Relaxed point defects in Sr3TeS2 (P-3m1)

Each is one defect in a periodic cell, named by the atoms that it adds and removes. Nearby atoms may have rearranged, and its site needn't be the most stable one. Unless it was free, the lattice is the bulk crystal's, which may come from another functional.

Sr in place of one S atom (S17Sr28Te9, charge +4), relaxed in r2SCAN+rVV10:
54
Lattice="-13.1897 0 0 -6.5949 -11.4227 0 -6.5949 3.8076 10.8385" pbc="T T T"
Te -13.188 -7.397 0.157
Te -15.208 -3.914 0.159
Te -11.167 -3.912 0.157
Sr -19.784 -8.882 1.992
Sr -15.409 -8.88 1.998
Sr -10.968 -8.88 2
Sr -17.597 -5.098 2.004
Sr -8.78 -5.097 2.003
Sr -15.374 -1.247 2.004
Sr -11.002 -1.247 2.001
Sr -6.594 -1.267 2.057
Sr -13.187 -5.074 2.267
S -17.593 -2.534 3.632
S -8.785 -2.534 3.631
S -6.594 1.264 3.629
S -15.398 -6.35 3.693
S -10.978 -6.35 3.693
S -13.187 -2.526 3.695
S -11.026 1.293 3.748
S -19.784 -6.389 3.752
S -15.351 1.293 3.751
Sr -17.419 -7.521 5.258
Sr -8.958 -7.521 5.261
Sr -6.594 -3.779 5.334
Sr -13.188 -0.189 5.257
Sr -8.768 -0.013 5.332
Sr -4.421 -0.013 5.332
Sr -13.189 -7.649 5.372
Sr -15.417 -3.79 5.374
Sr -10.959 -3.79 5.374
S -13.189 -5.077 6.997
S -15.413 -8.902 7.065
S -10.967 -8.903 7.065
S -17.616 -5.096 7.063
S -8.762 -5.094 7.065
S -6.594 -1.27 7.101
S -15.386 -1.235 7.063
S -10.991 -1.234 7.064
Sr -15.334 -6.318 8.705
Sr -11.044 -6.318 8.705
Sr -13.189 -2.601 8.705
Sr -17.581 -2.541 8.766
Sr -8.795 -2.541 8.767
Sr -6.594 1.272 8.77
Sr -19.784 -5.67 8.905
Sr -15.966 0.935 8.902
Sr -10.408 0.933 8.906
Sr -13.185 2.541 8.853
Te -21.933 -7.643 10.607
Te -17.632 -7.642 10.613
Te -13.188 0.06 10.607
Te -13.189 -7.616 10.784
Te -15.388 -3.807 10.779
Te -10.99 -3.808 10.779

Sr in place of one S atom (S17Sr28Te9, charge -2), loosely relaxed in r2SCAN+rVV10:
54
Lattice="-13.1897 0 0 -6.5949 -11.4227 0 -6.5949 3.8076 10.8385" pbc="T T T"
Te -17.555 -7.585 0.046
Te -8.822 -7.586 0.048
Te -6.595 -3.812 0.041
Te -13.191 -0.027 0.018
Te -8.776 -0.006 0.015
Te -4.412 -0.009 0.014
Sr -19.781 -8.895 1.923
Sr -13.189 -5.082 1.967
Sr -15.41 -1.28 2.048
Sr -10.971 -1.279 2.045
Sr -15.37 -8.902 2.065
Sr -11.007 -8.906 2.066
Sr -17.575 -5.049 2.066
Sr -8.804 -5.049 2.063
Sr -6.594 -1.259 2.083
S -15.299 -6.311 3.669
S -11.078 -6.313 3.673
S -13.191 -2.631 3.652
S -19.785 -6.417 3.845
S -17.599 -2.534 3.755
S -8.78 -2.534 3.756
S -15.336 1.285 3.776
S -11.037 1.287 3.781
S -6.595 1.263 3.765
Sr -19.779 -8.929 5.341
Sr -13.192 -7.602 5.418
Sr -15.39 -3.826 5.425
Sr -10.991 -3.821 5.424
Sr -17.209 -7.366 5.459
Sr -9.168 -7.364 5.467
Sr -19.781 -3.821 5.47
Sr -13.193 -0.501 5.482
Sr -17.554 0.015 5.465
Sr -8.823 0.015 5.466
S -13.187 -5.07 7.13
S -6.594 -1.261 7.121
S -15.329 -8.856 7.162
S -11.049 -8.855 7.16
S -17.53 -4.994 7.157
S -8.849 -4.998 7.155
S -15.4 -1.365 7.158
S -10.979 -1.365 7.158
Sr -19.779 -6.334 8.747
Sr -15.381 -6.325 8.845
Sr -17.593 -2.517 8.81
Sr -8.782 -2.519 8.809
Sr -15.36 1.269 8.761
Sr -11.02 1.269 8.762
Sr -6.592 1.263 8.808
Sr -10.999 -6.325 8.851
Sr -13.19 -2.572 8.851
Te -19.784 -3.854 10.821
Te -17.555 0.027 10.822
Te -8.821 0.024 10.818

Sr in place of one S atom (S17Sr28Te9, charge +3, atomic moments summing to 0.2 μB), loosely relaxed in r2SCAN+rVV10:
54
Lattice="-13.1897 0 0 -6.5949 -11.4227 0 -6.5949 3.8076 10.8385" pbc="T T T"
Te -13.189 -7.438 0.135
Te -15.238 -3.893 0.135
Te -11.14 -3.894 0.135
Sr -19.784 -8.882 1.988
Sr -15.417 -8.87 2.011
Sr -10.96 -8.87 2.01
Sr -17.591 -5.107 2.012
Sr -8.786 -5.107 2.011
Sr -15.362 -1.247 2.011
Sr -11.015 -1.247 2.011
Sr -6.593 -1.266 2.055
Sr -13.189 -5.073 2.268
S -17.592 -2.535 3.628
S -8.785 -2.535 3.628
S -6.593 1.264 3.627
S -19.783 -6.361 3.707
S -15.426 -6.368 3.733
S -10.951 -6.368 3.733
S -13.188 -2.49 3.733
S -15.374 1.279 3.707
S -11.003 1.279 3.707
Sr -17.531 -7.583 5.333
Sr -8.846 -7.582 5.333
Sr -6.594 -3.777 5.324
Sr -13.188 -0.063 5.333
Sr -8.767 -0.012 5.323
Sr -4.42 -0.012 5.323
Sr -13.188 -7.647 5.368
Sr -15.415 -3.791 5.369
Sr -10.961 -3.791 5.369
S -13.188 -5.077 6.995
S -15.37 -8.907 7.059
S -11.006 -8.907 7.059
S -17.597 -5.055 7.057
S -8.779 -5.055 7.057
S -15.41 -1.27 7.055
S -10.966 -1.27 7.055
S -6.593 -1.27 7.091
Sr -15.336 -6.32 8.696
Sr -11.04 -6.32 8.697
Sr -13.188 -2.599 8.696
Sr -19.783 -5.72 8.841
Sr -17.581 -2.539 8.765
Sr -8.796 -2.539 8.765
Sr -15.922 0.954 8.84
Sr -10.455 0.955 8.84
Sr -6.593 1.271 8.768
Sr -13.189 2.545 8.889
Te -13.189 0.025 10.648
Te -21.965 -7.625 10.652
Te -17.601 -7.625 10.651
Te -13.189 -7.613 10.776
Te -15.385 -3.807 10.772
Te -10.991 -3.808 10.773

Sr in place of one S atom (S17Sr28Te9, charge +1, atomic moments summing to 0.3 μB), relaxed in r2SCAN+rVV10:
54
Lattice="-13.1897 0 0 -6.5949 -11.4227 0 -6.5949 3.8076 10.8385" pbc="T T T"
Te -13.188 -7.459 0.129
Te -15.261 -3.877 0.106
Te -11.12 -3.881 0.114
Sr -19.784 -8.886 2.01
Sr -15.421 -8.873 2.014
Sr -10.957 -8.875 2.011
Sr -17.598 -5.096 2.004
Sr -8.776 -5.095 2.003
Sr -6.596 -1.263 2.014
Sr -15.365 -1.242 2.012
Sr -11.015 -1.24 2.013
Sr -13.19 -5.067 2.222
S -8.783 -2.532 3.628
S -4.406 -2.532 3.627
S -6.593 1.259 3.633
S -15.42 -6.372 3.73
S -10.953 -6.373 3.728
S -19.783 -6.331 3.674
S -13.187 -2.489 3.73
S -15.387 1.272 3.697
S -10.99 1.271 3.695
Sr -6.592 -3.775 5.331
Sr -8.769 -0.015 5.326
Sr -4.419 -0.017 5.327
Sr -17.602 -7.591 5.393
Sr -13.185 -7.639 5.37
Sr -8.774 -7.589 5.386
Sr -15.409 -3.804 5.358
Sr -10.967 -3.803 5.359
Sr -13.192 -0.015 5.45
S -13.187 -5.074 7.021
S -15.485 -1.359 7.038
S -10.895 -1.355 7.042
S -15.338 -8.92 7.063
S -11.024 -8.92 7.067
S -17.571 -4.981 7.055
S -8.8 -4.995 7.059
S -6.595 -1.266 7.089
Sr -15.366 -6.332 8.696
Sr -11.013 -6.332 8.7
Sr -13.189 -2.527 8.689
Sr -19.775 -5.773 8.794
Sr -17.595 -2.539 8.777
Sr -8.783 -2.54 8.778
Sr -15.824 0.931 8.785
Sr -10.554 0.946 8.777
Sr -6.591 1.268 8.778
Sr -13.201 2.577 8.823
Te -21.986 -7.622 10.695
Te -17.585 -7.626 10.691
Te -13.185 0.025 10.723
Te -13.191 -7.6 10.776
Te -15.374 -3.811 10.773
Te -11.005 -3.81 10.775

Sr in place of one Te atom (S18Sr28Te8, charge +2), loosely relaxed in r2SCAN+rVV10:
54
Lattice="-13.1897 0 0 -6.5949 -11.4227 0 -6.5949 3.8076 10.8385" pbc="T T T"
Te -15.556 -11.412 0.016
Te -10.873 -11.404 0.009
Sr -13.112 -0.942 0.113
Sr -15.395 -8.845 2.033
Sr -10.995 -8.843 2.031
Sr -17.58 -5.061 1.981
Sr -13.19 -5.058 2.041
Sr -8.792 -5.071 1.987
Sr -6.597 -1.244 2.007
Sr -19.787 -8.833 2.083
Sr -15.636 -1.284 2.351
Sr -10.738 -1.308 2.388
S -13.191 -2.474 3.65
S -19.781 -6.35 3.672
S -15.403 -6.297 3.695
S -10.98 -6.298 3.699
S -15.402 1.303 3.742
S -10.982 1.294 3.742
S -6.599 1.272 3.718
S -17.674 -2.588 3.765
S -8.695 -2.597 3.778
Sr -17.596 -7.586 5.399
Sr -13.194 -7.574 5.36
Sr -8.785 -7.585 5.398
Sr -19.776 -3.907 5.42
Sr -15.402 -3.807 5.421
Sr -10.983 -3.812 5.427
Sr -13.194 0.04 5.429
Sr -8.794 0.008 5.399
Sr -4.393 0.004 5.39
S -6.593 -1.409 7.011
S -15.384 -8.868 7.064
S -11 -8.865 7.068
S -19.789 -8.843 7.104
S -17.588 -5.078 7.128
S -8.785 -5.07 7.118
S -13.194 -5.034 7.057
S -15.41 -1.252 7.088
S -10.975 -1.252 7.085
Sr -6.598 1.033 8.309
Sr -10.971 -6.252 8.645
Sr -15.403 -6.274 8.673
Sr -19.795 -6.348 8.836
Sr -17.575 -2.532 8.805
Sr -13.194 -2.505 8.771
Sr -8.806 -2.525 8.802
Sr -15.383 1.302 8.757
Sr -11.001 1.306 8.758
Te -19.792 -3.767 10.832
Te -15.364 -3.824 10.812
Te -11.018 -3.819 10.809
Te -13.19 0.037 10.802
Te -17.692 0.206 10.804
Te -8.667 0.234 10.797

Sr in place of one Te atom (S18Sr28Te8, charge +4), loosely relaxed in r2SCAN+rVV10:
54
Lattice="-13.1897 0 0 -6.5949 -11.4227 0 -6.5949 3.8076 10.8385" pbc="T T T"
Sr -13.189 -1.348 0.6
Sr -15.377 -8.829 2.032
Sr -11.002 -8.828 2.032
Sr -17.616 -5.085 2.016
Sr -8.765 -5.081 2.014
Sr -6.596 -1.243 2.007
Sr -13.186 -5.125 2.052
Sr -19.783 -8.726 2.173
Sr -15.858 -1.271 2.395
Sr -10.519 -1.273 2.392
S -13.189 -2.271 3.352
S -19.785 -6.33 3.728
S -15.397 -6.283 3.701
S -10.979 -6.283 3.703
S -15.384 1.289 3.694
S -10.994 1.288 3.693
S -6.594 1.266 3.717
S -17.736 -2.616 3.828
S -8.643 -2.616 3.827
Sr -17.579 -7.593 5.409
Sr -13.189 -7.573 5.357
Sr -8.799 -7.592 5.411
Sr -15.436 -3.814 5.434
Sr -10.94 -3.813 5.435
Sr -8.772 0.023 5.432
Sr -4.417 0.024 5.435
Sr -13.188 0.064 5.416
Sr -19.785 -3.902 5.482
S -19.784 -8.836 7.093
S -15.337 -8.843 7.137
S -11.04 -8.841 7.136
S -17.585 -5.07 7.123
S -13.188 -5.052 7.078
S -8.793 -5.071 7.122
S -6.595 -1.382 7.06
S -15.395 -1.253 7.06
S -10.982 -1.252 7.061
Sr -6.591 1.032 8.372
Sr -15.464 -6.24 8.634
Sr -10.912 -6.24 8.634
Sr -15.358 1.301 8.747
Sr -11.021 1.301 8.745
Sr -19.785 -6.347 8.825
Sr -17.552 -2.534 8.806
Sr -13.189 -2.495 8.764
Sr -8.827 -2.54 8.804
Te -22.141 -7.583 10.825
Te -17.424 -7.584 10.827
Te -15.32 -3.874 10.826
Te -11.058 -3.872 10.826
Te -19.785 -3.765 10.812
Te -13.187 0.038 10.81
Te -17.668 0.217 10.83
Te -8.715 0.211 10.829

Sr in place of one Te atom (S18Sr28Te8, charge +3, atomic moments summing to 0.2 μB), loosely relaxed in r2SCAN+rVV10:
54
Lattice="-13.1897 0 0 -6.5949 -11.4227 0 -6.5949 3.8076 10.8385" pbc="T T T"
Sr -13.175 -1.311 0.552
Sr -15.378 -8.824 2.011
Sr -11.005 -8.822 2.01
Sr -17.612 -5.08 2.002
Sr -13.19 -5.096 2.033
Sr -8.764 -5.082 2.003
Sr -6.596 -1.248 2.007
Sr -19.784 -8.78 2.062
Sr -10.538 -1.279 2.369
Sr -2.648 -1.271 2.355
S -13.189 -2.297 3.385
S -19.783 -6.351 3.694
S -15.396 -6.281 3.687
S -10.984 -6.281 3.688
S -15.392 1.292 3.677
S -10.989 1.289 3.678
S -6.596 1.274 3.704
S -17.728 -2.614 3.815
S -8.647 -2.618 3.821
Sr -13.19 -7.566 5.345
Sr -17.582 -7.587 5.392
Sr -8.797 -7.587 5.391
Sr -15.425 -3.816 5.428
Sr -10.955 -3.818 5.43
Sr -8.775 0.026 5.416
Sr -4.412 0.025 5.413
Sr -13.191 0.06 5.393
Sr -19.781 -3.917 5.486
S -13.191 -5.032 7.044
S -15.396 -1.247 7.049
S -10.984 -1.247 7.048
S -15.373 -8.854 7.072
S -11.005 -8.853 7.072
S -19.785 -8.836 7.072
S -17.548 -5.091 7.137
S -8.831 -5.089 7.135
S -6.594 -1.357 7.051
Sr -6.593 1.107 8.355
Sr -15.359 -6.302 8.716
Sr -11.022 -6.297 8.712
Sr -15.357 1.309 8.731
Sr -11.024 1.31 8.731
Sr -19.789 -6.337 8.803
Sr -17.559 -2.534 8.785
Sr -13.191 -2.495 8.752
Sr -8.821 -2.531 8.784
Te -22.093 -7.588 10.825
Te -17.492 -7.585 10.822
Te -19.787 -3.752 10.797
Te -15.359 -3.818 10.804
Te -11.021 -3.815 10.803
Te -13.189 0.038 10.799
Te -17.65 0.199 10.806
Te -8.725 0.21 10.803
